Relaxed surfaces of IrCr7Ta8O32 (P-1)

Miller indices refer to the conventional cell with roughly a = 12.3 Å, b = 12.9 Å, c = 5.5 Å, alpha = 54.2°, beta = 56.2°, gamma = 90.0°. A slab's termination, or an adsorbate's site, needn't be the most stable one. Unless it was free, the lattice is the bulk crystal's, which may come from another functional.

A (001) slab with H2O added as an adsorbate (21 Cr, 2 H, 3 Ir, 97 O and 24 Ta atoms, net moment 13 μB), relaxed in r2SCAN+U with the first 48 atoms held:
147
Lattice="12.287 0 0 0.002 12.9419 0 0 0 23.9311" pbc="T T F"
O 3.087 0.012 6.187
O 6.149 0.001 6.191
O 0.009 6.468 6.187
O 3.066 6.457 6.172
O 6.163 6.503 6.17
O 9.236 6.479 6.172
O 9.223 12.932 6.187
O 12.284 12.908 6.181
O 1.458 1.981 7.291
O 4.652 2.027 7.312
Ir 3.079 3.234 7.283
O 1.508 4.442 7.305
O 4.7 4.489 7.284
O 7.706 4.474 7.338
Ta 4.608 6.477 7.314
Ta 7.694 6.479 7.325
O 1.548 8.475 7.343
O 4.613 8.478 7.333
O 7.693 8.478 7.338
O 10.767 8.472 7.35
O 1.548 10.934 7.34
Ta 1.546 12.935 7.337
O 7.7 1.998 7.357
O 10.742 1.994 7.352
O 10.745 4.472 7.356
Ta 1.537 6.503 7.351
Ta 10.754 6.472 7.352
O 4.616 10.937 7.354
O 7.682 10.939 7.352
O 10.758 10.933 7.352
Ta 4.624 12.909 7.355
Ta 7.7 12.94 7.35
Ta 10.767 12.932 7.352
Cr 6.19 3.244 7.508
Cr 9.223 3.234 7.526
Cr 12.258 3.226 7.508
Cr 0.003 9.712 7.515
Cr 3.08 9.706 7.515
Cr 6.162 9.698 7.514
Cr 9.225 9.706 7.504
O 3.076 0.019 8.718
O 6.136 0.013 8.726
O 0.024 6.458 8.723
O 3.079 6.452 8.708
O 6.154 6.471 8.695
O 9.227 6.48 8.718
O 0.007 12.94 8.72
O 9.217 12.933 8.728
O 0.004 3.227 9.423
O 6.15 3.242 9.437
O 9.212 3.227 9.439
O 0.016 9.703 9.424
O 3.081 9.702 9.427
O 6.153 9.684 9.427
O 9.227 9.701 9.408
O 3.082 3.225 9.471
O 1.535 1.28 10.718
O 4.622 1.282 10.729
O 7.692 1.282 10.733
O 10.756 1.281 10.718
Ta 1.552 3.226 10.695
Ta 4.594 3.22 10.729
Ta 7.653 3.22 10.749
Ta 10.753 3.229 10.702
O 1.532 5.173 10.71
O 4.586 5.176 10.715
O 7.744 5.177 10.72
O 10.771 5.175 10.711
Cr 0.013 6.464 10.717
Cr 3.059 6.46 10.712
Ir 6.158 6.467 10.715
Cr 9.251 6.469 10.718
O 1.542 7.76 10.715
O 4.572 7.758 10.713
O 7.723 7.759 10.72
O 10.779 7.759 10.716
Ta 1.539 9.705 10.713
Ta 4.63 9.711 10.707
Ta 7.716 9.717 10.728
Ta 10.747 9.702 10.726
O 1.548 11.649 10.706
O 4.613 11.649 10.703
O 10.764 11.647 10.708
O 7.678 11.651 10.707
Cr 0.007 12.935 10.714
Cr 3.073 12.94 10.709
Cr 6.15 12.936 10.714
Cr 9.228 12.934 10.713
O 3.062 3.236 12.017
O 9.232 3.24 11.996
O 12.285 3.227 11.995
O 6.153 3.267 12.016
O 0.013 9.713 12.001
O 3.084 9.71 11.993
O 6.153 9.687 11.998
O 9.227 9.705 11.965
O 0.013 6.462 12.712
O 3.084 6.453 12.712
O 6.18 6.469 12.727
O 9.224 6.473 12.725
O 3.071 12.925 12.702
O 6.152 12.9 12.706
O 9.23 12.896 12.711
O 12.285 12.914 12.715
Cr 0.013 3.23 13.903
Cr 3.071 3.228 13.913
Cr 9.234 3.228 13.9
Cr 0.047 9.692 13.925
Cr 3.083 9.695 13.909
Cr 6.112 9.697 13.927
O 4.582 1.983 13.993
O 7.722 1.983 14.014
Cr 6.141 3.207 14.015
Ta 4.614 0.004 14.053
Ta 10.775 0.011 14.089
O 1.535 1.99 14.074
O 10.759 1.989 14.075
O 1.54 4.456 14.082
O 4.6 4.462 14.078
O 7.709 4.45 14.14
O 10.763 4.456 14.093
Ta 4.584 6.444 14.105
Ta 7.686 6.428 14.102
Ta 1.527 6.453 14.078
Ta 10.755 6.461 14.099
O 10.846 8.446 14.131
O 1.563 8.459 14.078
O 4.599 8.455 14.084
O 7.649 8.48 14.14
O 1.562 10.935 14.09
O 4.609 10.94 14.095
O 10.803 10.912 14.14
Ta 1.556 12.934 14.089
Ta 7.706 12.937 14.063
Ir 9.219 9.698 14.151
O 7.585 10.955 14.158
O 3.088 0.005 15.243
O 9.226 12.926 15.245
O 6.141 0.137 15.253
O 0.018 6.435 15.257
O 6.146 6.449 15.25
O 3.067 6.457 15.26
O 9.228 6.482 15.264
O 0.014 12.938 15.255
O 6.053 2.862 16.046
H 6.125 1.883 16.091
H 6.781 3.234 16.558

A (001) slab with H2O added as an adsorbate (21 Cr, 2 H, 3 Ir, 97 O and 24 Ta atoms, net moment 13 μB), relaxed in r2SCAN+U with the first 48 atoms held:
147
Lattice="12.287 0 0 0.002 12.9419 0 0 0 23.9311" pbc="T T F"
O 3.087 0.012 6.187
O 6.149 0.001 6.191
O 0.009 6.468 6.187
O 3.066 6.457 6.172
O 6.163 6.503 6.17
O 9.236 6.479 6.172
O 9.223 12.932 6.187
O 12.284 12.908 6.181
O 1.458 1.981 7.291
O 4.652 2.027 7.312
Ir 3.079 3.234 7.283
O 1.508 4.442 7.305
O 4.7 4.489 7.284
O 7.706 4.474 7.338
Ta 4.608 6.477 7.314
Ta 7.694 6.479 7.325
O 1.548 8.475 7.343
O 4.613 8.478 7.333
O 7.693 8.478 7.338
O 10.767 8.472 7.35
O 1.548 10.934 7.34
Ta 1.546 12.935 7.337
O 7.7 1.998 7.357
O 10.742 1.994 7.352
O 10.745 4.472 7.356
Ta 1.537 6.503 7.351
Ta 10.754 6.472 7.352
O 4.616 10.937 7.354
O 7.682 10.939 7.352
O 10.758 10.933 7.352
Ta 4.624 12.909 7.355
Ta 7.7 12.94 7.35
Ta 10.767 12.932 7.352
Cr 6.19 3.244 7.508
Cr 9.223 3.234 7.526
Cr 12.258 3.226 7.508
Cr 0.003 9.712 7.515
Cr 3.08 9.706 7.515
Cr 6.162 9.698 7.514
Cr 9.225 9.706 7.504
O 3.076 0.019 8.718
O 6.136 0.013 8.726
O 0.024 6.458 8.723
O 3.079 6.452 8.708
O 6.154 6.471 8.695
O 9.227 6.48 8.718
O 0.007 12.94 8.72
O 9.217 12.933 8.728
O 0.009 3.225 9.43
O 6.141 3.243 9.435
O 9.221 3.227 9.433
O 0.017 9.702 9.424
O 3.08 9.701 9.426
O 6.154 9.683 9.427
O 9.227 9.701 9.408
O 3.075 3.222 9.477
O 1.533 1.279 10.729
O 4.622 1.282 10.731
O 7.69 1.282 10.722
O 10.754 1.281 10.72
Ta 1.562 3.225 10.727
Ta 4.571 3.219 10.737
Ta 7.665 3.22 10.705
Ta 10.762 3.229 10.708
O 1.53 5.172 10.713
O 4.592 5.175 10.715
O 7.741 5.177 10.712
O 10.765 5.175 10.711
Cr 0.012 6.461 10.716
Cr 3.059 6.458 10.713
Ir 6.158 6.469 10.714
Cr 9.251 6.471 10.719
O 1.541 7.757 10.716
O 4.569 7.757 10.714
O 7.722 7.761 10.72
O 10.78 7.759 10.718
Ta 1.54 9.702 10.714
Ta 4.631 9.711 10.707
Ta 7.717 9.719 10.729
Ta 10.749 9.702 10.725
O 1.546 11.647 10.702
O 4.613 11.649 10.702
O 10.762 11.646 10.708
O 7.677 11.652 10.709
Cr 0.005 12.933 10.709
Cr 3.074 12.936 10.709
Cr 6.151 12.94 10.714
Cr 9.226 12.934 10.72
O 3.069 3.248 12.037
O 9.222 3.231 11.993
O 12.278 3.235 12
O 6.165 3.258 11.998
O 0.016 9.713 12.004
O 3.083 9.708 11.992
O 6.151 9.688 11.999
O 9.23 9.705 11.964
O 0.016 6.45 12.714
O 3.08 6.446 12.714
O 6.177 6.476 12.724
O 9.227 6.481 12.723
O 3.073 12.906 12.7
O 6.155 12.915 12.706
O 9.225 12.904 12.721
O 12.281 12.904 12.707
Cr 0 3.229 13.901
Cr 6.153 3.225 13.904
Cr 9.221 3.225 13.905
Cr 0.051 9.689 13.931
Cr 3.082 9.689 13.909
Cr 6.11 9.7 13.928
O 1.504 1.979 14.017
O 4.645 1.983 13.989
Cr 3.083 3.207 14.018
Ta 4.629 0.002 14.054
Ta 10.761 0.009 14.091
O 7.69 1.992 14.073
O 10.75 1.988 14.075
O 1.527 4.446 14.122
O 4.64 4.462 14.075
O 7.697 4.458 14.102
O 10.751 4.455 14.093
Ta 1.518 6.44 14.077
Ta 4.579 6.443 14.106
Ta 7.677 6.437 14.101
Ta 10.744 6.46 14.102
O 10.852 8.444 14.131
O 1.563 8.45 14.085
O 4.599 8.454 14.084
O 7.649 8.485 14.13
Ir 9.223 9.697 14.143
O 1.571 10.937 14.105
O 4.591 10.939 14.098
O 7.595 10.949 14.145
O 10.807 10.911 14.141
Ta 1.543 12.936 14.053
Ta 7.692 12.933 14.098
O 0.014 0 15.244
O 6.133 0.029 15.247
O 3.079 0.116 15.249
O 6.146 6.469 15.249
O 0.011 6.435 15.259
O 3.068 6.435 15.263
O 9.221 6.48 15.263
O 9.229 12.92 15.256
H 3.088 1.91 16.128
O 3.171 2.884 16.059
H 2.448 3.277 16.56

A (001) slab with H2O added as an adsorbate (21 Cr, 2 H, 3 Ir, 97 O and 24 Ta atoms, net moment 11 μB), relaxed in r2SCAN+U with the first 48 atoms held:
147
Lattice="12.287 0 0 0.002 12.9419 0 0 0 23.9311" pbc="T T F"
O 3.087 0.012 6.187
O 6.149 0.001 6.191
O 0.009 6.468 6.187
O 3.066 6.457 6.172
O 6.163 6.503 6.17
O 9.236 6.479 6.172
O 9.223 12.932 6.187
O 12.284 12.908 6.181
O 1.458 1.981 7.291
O 4.652 2.027 7.312
Ir 3.079 3.234 7.283
O 1.508 4.442 7.305
O 4.7 4.489 7.284
O 7.706 4.474 7.338
Ta 4.608 6.477 7.314
Ta 7.694 6.479 7.325
O 1.548 8.475 7.343
O 4.613 8.478 7.333
O 7.693 8.478 7.338
O 10.767 8.472 7.35
O 1.548 10.934 7.34
Ta 1.546 12.935 7.337
O 7.7 1.998 7.357
O 10.742 1.994 7.352
O 10.745 4.472 7.356
Ta 1.537 6.503 7.351
Ta 10.754 6.472 7.352
O 4.616 10.937 7.354
O 7.682 10.939 7.352
O 10.758 10.933 7.352
Ta 4.624 12.909 7.355
Ta 7.7 12.94 7.35
Ta 10.767 12.932 7.352
Cr 6.19 3.244 7.508
Cr 9.223 3.234 7.526
Cr 12.258 3.226 7.508
Cr 0.003 9.712 7.515
Cr 3.08 9.706 7.515
Cr 6.162 9.698 7.514
Cr 9.225 9.706 7.504
O 3.076 0.019 8.718
O 6.136 0.013 8.726
O 0.024 6.458 8.723
O 3.079 6.452 8.708
O 6.154 6.471 8.695
O 9.227 6.48 8.718
O 0.007 12.94 8.72
O 9.217 12.933 8.728
O 0.01 3.234 9.432
O 9.215 3.235 9.441
O 6.156 3.253 9.436
O 0.042 9.713 9.42
O 3.058 9.712 9.418
O 6.191 9.692 9.429
O 9.197 9.713 9.428
O 3.065 3.231 9.472
Ta 4.631 9.716 10.638
Cr 0.005 0.002 10.711
Cr 3.074 0.007 10.715
Cr 6.147 0.005 10.716
Cr 9.224 0.003 10.715
O 1.534 1.287 10.718
O 4.619 1.288 10.708
O 7.686 1.289 10.72
O 10.755 1.289 10.704
Ta 1.555 3.231 10.724
Ta 4.589 3.226 10.695
Ta 7.674 3.229 10.739
Ta 10.763 3.235 10.711
O 1.529 5.176 10.726
O 4.577 5.176 10.71
O 7.735 5.181 10.731
O 10.766 5.179 10.716
Cr 0.011 6.47 10.716
Cr 3.057 6.466 10.714
Ir 6.149 6.472 10.714
Cr 9.249 6.476 10.719
O 1.539 7.766 10.72
O 4.563 7.766 10.684
O 7.723 7.768 10.738
O 10.778 7.764 10.682
Ta 10.763 9.708 10.653
O 1.545 11.654 10.727
O 4.611 11.654 10.694
O 7.682 11.653 10.746
O 10.759 11.653 10.7
Ta 1.552 9.71 10.761
Ta 7.711 9.716 10.802
O 3.081 3.23 12.027
O 9.23 3.231 12.006
O 12.278 3.226 12.012
O 6.145 3.251 12.008
O 3.109 9.711 11.981
O 6.115 9.683 11.98
O 9.281 9.676 12
O 12.28 9.705 11.978
O 0.003 0.024 12.705
O 3.08 0.024 12.708
O 6.137 0.029 12.705
O 9.229 0.025 12.71
O 0.002 6.482 12.708
O 3.085 6.465 12.712
O 6.137 6.47 12.736
O 9.233 6.497 12.721
Cr 0.001 3.246 13.924
Cr 3.078 3.242 13.931
Cr 6.149 3.249 13.924
Cr 9.221 3.253 13.922
Cr 0.053 9.715 13.89
Cr 3.083 9.714 13.899
Cr 6.095 9.711 13.899
Ir 9.218 9.738 14.029
O 7.587 10.969 13.989
Ta 1.553 0.019 14.087
Ta 4.616 0.018 14.086
Ta 7.68 0.013 14.062
Ta 10.775 0.015 14.06
O 1.536 2.015 14.091
O 4.617 2.015 14.098
O 7.696 2.009 14.097
O 10.743 2.01 14.119
O 1.536 4.47 14.076
O 4.613 4.469 14.104
O 7.69 4.481 14.093
O 10.755 4.482 14.097
Ta 1.535 6.469 14.08
Ta 4.597 6.469 14.106
Ta 7.68 6.491 14.105
Ta 10.755 6.487 14.085
O 1.566 8.474 14.064
O 4.587 8.474 14.106
O 7.598 8.479 14.072
O 10.844 8.487 14.146
O 1.565 10.958 14.053
O 4.592 10.959 14.076
O 10.852 10.966 14.058
O 0.012 0.013 15.247
O 6.154 0.013 15.245
O 3.077 0.018 15.254
O 0.014 6.465 15.251
O 3.061 6.462 15.26
O 6.144 6.465 15.26
O 9.223 6.524 15.26
O 9.221 12.814 15.252
O 9.132 10.023 16.076
H 9.271 10.991 16.162
H 9.858 9.573 16.528

A (001) slab (21 Cr, 3 Ir, 96 O and 24 Ta atoms, net moment 11 μB), relaxed in r2SCAN+U with the first 48 atoms held:
144
Lattice="12.287 0 0 0.002 12.9419 0 0 0 23.9311" pbc="T T F"
O 3.087 0.012 6.187
O 6.149 0.001 6.191
O 0.009 6.468 6.187
O 3.066 6.457 6.172
O 6.163 6.503 6.17
O 9.236 6.479 6.172
O 9.223 12.932 6.187
O 12.284 12.908 6.181
O 1.458 1.981 7.291
O 4.652 2.027 7.312
Ir 3.079 3.234 7.283
O 1.508 4.442 7.305
O 4.7 4.489 7.284
O 7.706 4.474 7.338
Ta 4.608 6.477 7.314
Ta 7.694 6.479 7.325
O 1.548 8.475 7.343
O 4.613 8.478 7.333
O 7.693 8.478 7.338
O 10.767 8.472 7.35
O 1.548 10.934 7.34
Ta 1.546 12.935 7.337
O 7.7 1.998 7.357
O 10.742 1.994 7.352
O 10.745 4.472 7.356
Ta 1.537 6.503 7.351
Ta 10.754 6.472 7.352
O 4.616 10.937 7.354
O 7.682 10.939 7.352
O 10.758 10.933 7.352
Ta 4.624 12.909 7.355
Ta 7.7 12.94 7.35
Ta 10.767 12.932 7.352
Cr 6.19 3.244 7.508
Cr 9.223 3.234 7.526
Cr 12.258 3.226 7.508
Cr 0.003 9.712 7.515
Cr 3.08 9.706 7.515
Cr 6.162 9.698 7.514
Cr 9.225 9.706 7.504
O 3.076 0.019 8.718
O 6.136 0.013 8.726
O 0.024 6.458 8.723
O 3.079 6.452 8.708
O 6.154 6.471 8.695
O 9.227 6.48 8.718
O 0.007 12.94 8.72
O 9.217 12.933 8.728
O 0.009 3.228 9.43
O 6.155 3.246 9.434
O 9.216 3.229 9.439
O 0.029 9.706 9.425
O 3.067 9.705 9.424
O 6.172 9.686 9.43
O 9.212 9.701 9.429
O 3.066 3.226 9.47
Cr 3.073 0.001 10.714
Cr 6.146 0 10.719
O 1.534 1.282 10.72
O 4.619 1.283 10.71
O 7.687 1.283 10.725
O 10.754 1.283 10.71
Ta 1.554 3.225 10.72
Ta 4.588 3.22 10.696
Ta 7.673 3.222 10.736
Ta 10.763 3.228 10.711
O 1.531 5.171 10.719
O 4.582 5.173 10.706
O 7.736 5.175 10.725
O 10.766 5.173 10.711
Cr 0.011 6.462 10.718
Cr 3.058 6.46 10.714
Ir 6.152 6.468 10.715
Cr 9.249 6.469 10.719
O 1.538 7.76 10.719
O 4.568 7.761 10.696
O 7.728 7.765 10.731
O 10.773 7.762 10.702
Ta 1.55 9.705 10.748
Ta 4.625 9.711 10.679
Ta 10.767 9.705 10.68
O 1.545 11.647 10.718
O 4.613 11.648 10.699
O 7.68 11.649 10.725
O 10.759 11.646 10.7
Cr 0.007 12.938 10.716
Cr 9.226 12.937 10.718
Ta 7.698 9.716 10.754
O 3.08 3.228 12.024
O 6.144 3.249 12.004
O 9.229 3.227 12.002
O 12.282 3.224 12.007
O 0.002 9.706 11.991
O 3.097 9.704 11.992
O 6.134 9.68 11.991
O 9.251 9.711 12.012
O 3.08 0.004 12.7
O 6.138 0.002 12.702
O 0.006 6.458 12.705
O 3.087 6.453 12.709
O 6.146 6.46 12.733
O 9.228 6.477 12.717
O 0.004 12.94 12.703
O 9.229 12.925 12.706
Cr 0.006 3.226 13.918
Cr 3.078 3.227 13.93
Cr 6.146 3.229 13.919
Cr 9.222 3.225 13.917
Cr 0.05 9.697 13.91
Cr 3.081 9.699 13.912
Cr 6.101 9.697 13.914
Ir 9.224 9.696 14.018
Ta 1.549 0 14.08
Ta 4.617 0.003 14.079
Ta 10.765 0 14.08
O 1.539 1.998 14.081
O 4.615 2 14.086
O 7.686 1.996 14.074
O 10.754 1.996 14.094
O 1.539 4.456 14.078
O 4.614 4.456 14.102
O 7.691 4.458 14.092
O 10.755 4.459 14.09
Ta 1.537 6.453 14.081
Ta 4.598 6.454 14.105
Ta 7.686 6.453 14.107
Ta 10.758 6.454 14.083
O 1.563 8.458 14.069
O 4.592 8.459 14.101
O 7.615 8.463 14.095
O 10.84 8.457 14.102
O 1.563 10.938 14.067
O 4.595 10.94 14.078
O 7.604 10.943 14.065
O 10.83 10.938 14.096
Ta 7.689 12.939 14.08
O 0.014 0.001 15.242
O 3.077 0.004 15.242
O 6.149 0.006 15.241
O 0.013 6.45 15.246
O 9.221 12.906 15.238
O 3.064 6.45 15.257
O 6.148 6.453 15.256
O 9.227 6.49 15.254

A (001) slab with NH3 added as an adsorbate (21 Cr, 3 H, 3 Ir, 1 N, 96 O and 24 Ta atoms, net moment 13 μB), relaxed in r2SCAN+U with the first 48 atoms held:
148
Lattice="12.287 0 0 0.002 12.9419 0 0 0 23.9311" pbc="T T F"
O 3.087 0.012 6.187
O 6.149 0.001 6.191
O 0.009 6.468 6.187
O 3.066 6.457 6.172
O 6.163 6.503 6.17
O 9.236 6.479 6.172
O 9.223 12.932 6.187
O 12.284 12.908 6.181
O 1.458 1.981 7.291
O 4.652 2.027 7.312
Ir 3.079 3.234 7.283
O 1.508 4.442 7.305
O 4.7 4.489 7.284
O 7.706 4.474 7.338
Ta 4.608 6.477 7.314
Ta 7.694 6.479 7.325
O 1.548 8.475 7.343
O 4.613 8.478 7.333
O 7.693 8.478 7.338
O 10.767 8.472 7.35
O 1.548 10.934 7.34
Ta 1.546 12.935 7.337
O 7.7 1.998 7.357
O 10.742 1.994 7.352
O 10.745 4.472 7.356
Ta 1.537 6.503 7.351
Ta 10.754 6.472 7.352
O 4.616 10.937 7.354
O 7.682 10.939 7.352
O 10.758 10.933 7.352
Ta 4.624 12.909 7.355
Ta 7.7 12.94 7.35
Ta 10.767 12.932 7.352
Cr 6.19 3.244 7.508
Cr 9.223 3.234 7.526
Cr 12.258 3.226 7.508
Cr 0.003 9.712 7.515
Cr 3.08 9.706 7.515
Cr 6.162 9.698 7.514
Cr 9.225 9.706 7.504
O 3.076 0.019 8.718
O 6.136 0.013 8.726
O 0.024 6.458 8.723
O 3.079 6.452 8.708
O 6.154 6.471 8.695
O 9.227 6.48 8.718
O 0.007 12.94 8.72
O 9.217 12.933 8.728
O 0.003 3.223 9.432
O 6.151 3.24 9.435
O 9.218 3.223 9.441
O 0.015 9.7 9.425
O 3.07 9.7 9.424
O 6.155 9.682 9.417
O 9.236 9.699 9.408
O 3.068 3.219 9.469
O 1.534 1.276 10.722
O 4.622 1.279 10.719
O 7.689 1.279 10.727
O 10.754 1.277 10.72
Ta 1.548 3.219 10.712
Ta 4.582 3.213 10.702
Ta 7.669 3.214 10.728
Ta 10.758 3.222 10.719
O 1.534 5.164 10.712
O 4.587 5.167 10.707
O 7.739 5.168 10.717
O 10.767 5.167 10.712
Cr 0.013 6.456 10.713
Cr 3.06 6.457 10.709
Ir 6.156 6.462 10.715
Cr 9.249 6.466 10.715
O 1.543 7.751 10.722
O 4.571 7.752 10.706
O 7.721 7.753 10.716
O 10.777 7.75 10.721
Ta 1.523 9.699 10.741
Ta 4.624 9.708 10.684
Ta 7.722 9.714 10.71
O 1.55 11.646 10.714
O 4.615 11.648 10.702
O 7.675 11.649 10.709
O 10.759 11.643 10.716
Cr 0.006 12.928 10.712
Cr 3.075 12.935 10.712
Cr 6.149 12.935 10.72
Cr 9.225 12.928 10.717
Ta 10.766 9.696 10.752
O 3.074 3.223 12.025
O 6.148 3.245 12.005
O 9.224 3.223 12.008
O 12.284 3.22 12.01
O 0.014 9.706 12.01
O 3.093 9.702 11.981
O 6.149 9.679 11.98
O 9.219 9.695 11.96
O 0.014 6.431 12.709
O 3.093 6.433 12.71
O 6.173 6.457 12.727
O 9.22 6.458 12.72
O 3.077 12.935 12.705
O 6.148 12.928 12.712
O 9.222 12.907 12.716
O 12.284 12.916 12.709
Cr 0.011 3.218 13.921
Cr 3.075 3.215 13.928
Cr 6.144 3.213 13.916
Cr 9.226 3.215 13.921
Cr 3.089 9.687 13.887
Cr 6.111 9.692 13.903
Ta 10.764 -0.001 14.075
O 1.536 1.981 14.089
O 4.612 1.99 14.077
O 7.687 1.988 14.081
O 10.756 1.98 14.094
O 1.541 4.444 14.094
O 4.619 4.447 14.096
O 7.69 4.442 14.104
O 10.76 4.443 14.105
Ta 1.539 6.446 14.061
Ta 4.595 6.445 14.109
Ta 7.691 6.422 14.103
Ta 10.756 6.453 14.079
O 1.592 8.435 14.056
O 4.603 8.445 14.077
O 10.813 8.419 14.092
O 7.638 8.469 14.12
Cr 0.044 9.679 14.06
Ir 9.206 9.687 14.126
O 1.587 10.929 14.085
O 4.604 10.929 14.076
O 7.588 10.943 14.132
O 10.773 10.908 14.127
Ta 1.557 12.918 14.073
Ta 4.623 12.934 14.084
Ta 7.689 12.928 14.094
O 0.012 12.894 15.247
O 3.082 12.937 15.249
O 9.227 12.913 15.25
O 6.14 0.018 15.255
O 3.072 6.436 15.26
O 6.151 6.45 15.254
O 0.023 6.47 15.256
O 9.228 6.461 15.259
N 0.02 9.566 16.128
H 0.135 8.589 16.386
H 11.41 9.894 16.476
H 0.745 10.127 16.561

A (001) slab with NH3 added as an adsorbate (21 Cr, 3 H, 3 Ir, 1 N, 96 O and 24 Ta atoms, net moment 13 μB), relaxed in r2SCAN+U with the first 48 atoms held:
148
Lattice="12.287 0 0 0.002 12.9419 0 0 0 23.9311" pbc="T T F"
O 3.087 0.012 6.187
O 6.149 0.001 6.191
O 0.009 6.468 6.187
O 3.066 6.457 6.172
O 6.163 6.503 6.17
O 9.236 6.479 6.172
O 9.223 12.932 6.187
O 12.284 12.908 6.181
O 1.458 1.981 7.291
O 4.652 2.027 7.312
Ir 3.079 3.234 7.283
O 1.508 4.442 7.305
O 4.7 4.489 7.284
O 7.706 4.474 7.338
Ta 4.608 6.477 7.314
Ta 7.694 6.479 7.325
O 1.548 8.475 7.343
O 4.613 8.478 7.333
O 7.693 8.478 7.338
O 10.767 8.472 7.35
O 1.548 10.934 7.34
Ta 1.546 12.935 7.337
O 7.7 1.998 7.357
O 10.742 1.994 7.352
O 10.745 4.472 7.356
Ta 1.537 6.503 7.351
Ta 10.754 6.472 7.352
O 4.616 10.937 7.354
O 7.682 10.939 7.352
O 10.758 10.933 7.352
Ta 4.624 12.909 7.355
Ta 7.7 12.94 7.35
Ta 10.767 12.932 7.352
Cr 6.19 3.244 7.508
Cr 9.223 3.234 7.526
Cr 12.258 3.226 7.508
Cr 0.003 9.712 7.515
Cr 3.08 9.706 7.515
Cr 6.162 9.698 7.514
Cr 9.225 9.706 7.504
O 3.076 0.019 8.718
O 6.136 0.013 8.726
O 0.024 6.458 8.723
O 3.079 6.452 8.708
O 6.154 6.471 8.695
O 9.227 6.48 8.718
O 0.007 12.94 8.72
O 9.217 12.933 8.728
O 0 3.228 9.43
O 6.169 3.245 9.433
O 9.222 3.228 9.441
O 0.017 9.705 9.424
O 3.079 9.705 9.426
O 6.156 9.686 9.426
O 9.226 9.703 9.408
O 3.075 3.227 9.455
Cr 3.072 0 10.714
Cr 6.145 0 10.717
O 1.535 1.281 10.718
O 4.616 1.284 10.713
O 7.683 1.282 10.735
O 10.755 1.281 10.725
Ta 1.558 3.226 10.693
Ta 4.606 3.221 10.676
Ta 10.756 3.229 10.742
O 1.533 5.174 10.712
O 4.581 5.179 10.702
O 7.73 5.178 10.729
O 10.767 5.176 10.721
Cr 0.012 6.463 10.715
Cr 3.058 6.462 10.712
Ir 6.154 6.471 10.714
Cr 9.249 6.472 10.717
O 1.538 7.76 10.715
O 4.567 7.761 10.708
O 7.72 7.761 10.721
O 10.776 7.759 10.713
Ta 1.543 9.706 10.715
Ta 4.634 9.714 10.703
Ta 7.72 9.72 10.731
Ta 10.752 9.703 10.722
O 1.546 11.649 10.709
O 10.761 11.648 10.708
O 4.611 11.651 10.706
O 7.674 11.653 10.713
Cr 0.007 12.936 10.711
Cr 9.226 12.934 10.716
Ta 7.703 3.22 10.759
O 0.013 3.228 11.999
O 3.083 3.232 12.005
O 9.231 3.234 12.014
O 6.14 3.256 11.993
O 0.011 9.711 12.002
O 3.085 9.707 11.99
O 6.153 9.686 11.998
O 9.231 9.704 11.965
O 0.015 6.464 12.713
O 3.089 6.458 12.714
O 6.172 6.482 12.725
O 9.227 6.485 12.725
O 3.076 12.937 12.708
O 6.145 12.929 12.71
O 9.226 12.9 12.716
O 12.287 12.917 12.708
Cr 0.027 3.232 13.899
Cr 3.081 3.229 13.905
Cr 6.134 3.227 13.895
Cr 0.046 9.693 13.928
Cr 3.082 9.7 13.904
Cr 6.117 9.706 13.925
Ta 4.618 0.001 14.085
Ta 7.682 0.001 14.078
Ta 10.77 0.02 14.069
O 1.547 1.993 14.075
O 4.61 1.999 14.07
O 7.655 1.991 14.058
O 10.791 1.986 14.068
Cr 9.226 3.224 14.05
O 1.553 4.459 14.077
O 4.616 4.466 14.085
O 7.662 4.463 14.098
O 10.792 4.463 14.093
Ta 7.678 6.432 14.094
Ta 1.523 6.456 14.079
Ta 4.581 6.465 14.107
Ta 10.752 6.455 14.091
O 10.851 8.442 14.147
O 1.565 8.46 14.08
O 4.601 8.463 14.085
O 7.652 8.484 14.14
Ir 9.225 9.698 14.148
O 1.563 10.936 14.083
O 4.602 10.938 14.082
O 10.803 10.916 14.143
O 7.601 10.955 14.142
Ta 1.556 12.935 14.084
O 0.012 12.934 15.247
O 3.079 0.002 15.253
O 6.14 0.022 15.253
O 9.225 0.04 15.252
O 0.021 6.435 15.259
O 9.224 6.44 15.264
O 3.069 6.458 15.265
O 6.146 6.47 15.252
N 9.226 3.118 16.123
H 9.239 2.133 16.381
H 8.402 3.554 16.522
H 10.038 3.578 16.52
